Relaxed crystal structures

Cd2NiTeO6 (P21/c), relaxed in r2SCAN+U:
{"group": "P2_1/c", "cell": {"a": 5.38, "b": 5.49, "c": 9.4, "beta": 124.59}, "sites": [["Cd", "4e", 0.2339, 0.0465, 0.747], ["Ni", "2a", 0, 0, 0], ["Te", "2d", 0.5, 0, 0.5], ["O", "4e", 0.1581, 0.194, 0.448], ["O", "4e", 0.2521, 0.7123, 0.4392], ["O", "4e", 0.368, 0.0434, 0.2615]]}
